Relaxed structures: P6/mmm ZrB2(10-11) on P42/mnm SnO2(110)

3 cells of ZrB2(10-11) on 2 of SnO2(110), with [01-1-1] along [001]; the film is strained by +4.4% and −3.1% in the plane and +0.1% along its normal. The learned potential PET-MAD placed the film on the substrate, for up to three pairs of terminations. DFT then relaxed up to 6 Å on each side of the interface, with the rest of the substrate held and the rest of the film rigid, and the same atoms of each slab alone.

The interface (36 B, 48 O, 24 Sn and 18 Zr atoms), relaxed in r2SCAN+rVV10:
126
Lattice="6.4097 0 0 0 6.7203 0 0 0 46.08" pbc="T T F"
O 3.204 0 6.977
O 6.409 0 6.977
O 1.602 2.111 8.15
O 4.807 2.111 8.15
O 1.602 4.6 8.147
O 4.806 4.6 8.147
Sn 1.602 6.716 8.142
Sn 4.807 6.716 8.142
Sn 3.204 3.356 8.412
Sn 6.409 3.356 8.412
O 0.001 6.716 9.59
O 3.206 6.716 9.59
O -0.001 3.359 10.405
O 3.204 3.359 10.405
Sn 0 6.718 11.636
Sn 3.205 6.718 11.636
O 1.603 1.313 11.683
O 4.807 1.313 11.683
Sn 1.602 3.358 11.725
Sn 4.807 3.358 11.725
O 1.602 5.403 11.684
O 4.807 5.403 11.684
O 0 3.36 12.982
O 3.205 3.36 12.982
O 0 0 13.73
O 3.205 0 13.73
Sn 1.602 0 15.036
Sn 4.807 0 15.036
O 1.602 2.054 15.036
O 4.807 2.054 15.036
Sn 0 3.36 15.036
Sn 3.205 3.36 15.036
O 1.602 4.666 15.036
O 4.807 4.666 15.036
O 0 0 16.342
O 3.205 0 16.342
O 0 3.36 17.09
O 3.205 3.36 17.09
Sn 0 0 18.396
Sn 3.205 0 18.396
O 1.602 1.306 18.396
O 4.807 1.306 18.396
Sn 1.602 3.36 18.396
Sn 4.807 3.36 18.396
O 1.602 5.414 18.396
O 4.807 5.414 18.396
O 0 3.36 19.702
O 3.205 3.36 19.702
O 0 0 20.45
O 3.205 0 20.45
O 4.783 2.054 21.733
Sn 3.209 3.381 21.706
Sn 6.391 3.358 21.692
O 4.804 4.673 21.714
Sn 1.598 0.017 21.804
Sn 4.817 0.001 21.782
O 1.612 2.075 21.783
O 1.592 4.671 21.809
O 6.398 0.043 23.144
O 3.23 6.696 23.114
O 6.305 3.323 23.692
O 3.238 3.432 23.769
Sn 1.543 3.336 24.834
O 1.667 1.33 24.906
Sn 4.779 3.429 25.066
O 4.898 5.431 25.063
Sn 3.217 6.694 25.191
Sn 0.062 0.098 25.323
O 1.582 5.353 25.271
O 4.729 1.411 25.445
O 0.043 3.278 26.191
O 2.869 3.392 26.465
B 0.568 0.378 27.762
B 2.856 2.665 27.753
Zr 2.401 5.271 27.946
Zr 4.535 0.739 28.042
B 4.861 4.904 28.02
Zr 0.198 3.065 28.171
B 2.051 1.145 28.291
B 6.314 5.617 28.496
B 4.239 3.381 28.561
B 2.862 0.302 29.842
B 5.007 2.531 29.95
B 0.738 4.782 29.913
Zr 0.388 0.653 30.265
Zr 2.526 2.906 30.26
Zr 4.66 5.146 30.356
B 4.322 1.001 30.587
B 2.193 5.496 30.573
B 0.059 3.246 30.659
B 5.118 0.189 32.088
B 0.851 2.424 32.093
B 2.977 4.664 32.087
Zr 2.646 0.534 32.425
Zr 4.782 2.766 32.454
Zr 0.522 5.021 32.454
B 0.167 0.898 32.801
B 2.303 3.138 32.801
B 4.44 5.378 32.801
B 0.971 0.057 34.254
B 3.108 2.297 34.254
B 5.244 4.538 34.254
Zr 4.888 0.431 34.606
Zr 0.615 2.671 34.606
Zr 2.752 4.912 34.606
B 2.417 0.779 34.962
B 4.554 3.02 34.962
B 0.281 5.26 34.962
B 5.336 2.2 36.433
B 1.063 4.439 36.433
B 3.199 6.68 36.433
Zr 0.722 0.314 36.746
Zr 2.858 2.554 36.746
Zr 4.995 4.794 36.746
B 4.658 0.672 37.136
B 0.385 2.912 37.136
B 2.521 5.152 37.136
B 1.2 2.045 38.681
B 3.337 4.285 38.681
B 5.473 6.526 38.681
Zr 2.994 0.178 38.918
Zr 5.13 2.418 38.918
Zr 0.857 4.658 38.918
B 0.561 0.487 39.158
B 2.697 2.727 39.158
B 4.834 4.967 39.158

The strained slab of P6/mmm ZrB2(10-11) alone (36 B and 18 Zr atoms), relaxed in r2SCAN+rVV10:
54
Lattice="6.4097 0 0 0 6.7203 0 0 0 25.6" pbc="T T F"
B 0.482 0.573 7.155
B 2.618 2.812 7.155
B 4.755 5.053 7.155
Zr 4.488 0.841 7.383
Zr 0.215 3.081 7.383
Zr 2.351 5.321 7.383
B 1.99 1.24 7.656
B 4.127 3.48 7.656
B 6.264 5.721 7.656
B 2.828 0.353 9.166
B 4.964 2.593 9.165
B 0.691 4.833 9.165
Zr 0.358 0.711 9.582
Zr 2.495 2.951 9.582
Zr 4.632 5.192 9.582
B 4.292 1.06 9.875
B 0.019 3.3 9.875
B 2.155 5.54 9.875
B 5.086 0.233 11.365
B 0.813 2.473 11.365
B 2.949 4.714 11.365
Zr 2.618 0.579 11.716
Zr 4.754 2.819 11.716
Zr 0.481 5.059 11.716
B 0.134 0.944 12.075
B 2.271 3.184 12.075
B 4.407 5.425 12.075
B 0.939 0.104 13.528
B 3.075 2.344 13.528
B 5.212 4.584 13.528
Zr 4.856 0.478 13.88
Zr 0.583 2.718 13.88
Zr 2.719 4.958 13.88
B 2.385 0.826 14.236
B 4.522 3.066 14.236
B 0.249 5.306 14.236
B 3.167 0.006 15.707
B 5.303 2.246 15.707
B 1.03 4.486 15.707
Zr 0.689 0.36 16.02
Zr 2.826 2.6 16.02
Zr 4.962 4.84 16.02
B 4.625 0.718 16.41
B 0.352 2.958 16.41
B 2.489 5.198 16.41
B 1.168 2.092 17.954
B 3.305 4.332 17.954
B 5.441 6.572 17.954
Zr 2.962 0.224 18.192
Zr 5.098 2.464 18.192
Zr 0.825 4.704 18.192
B 0.529 0.533 18.431
B 2.665 2.773 18.431
B 4.802 5.013 18.431
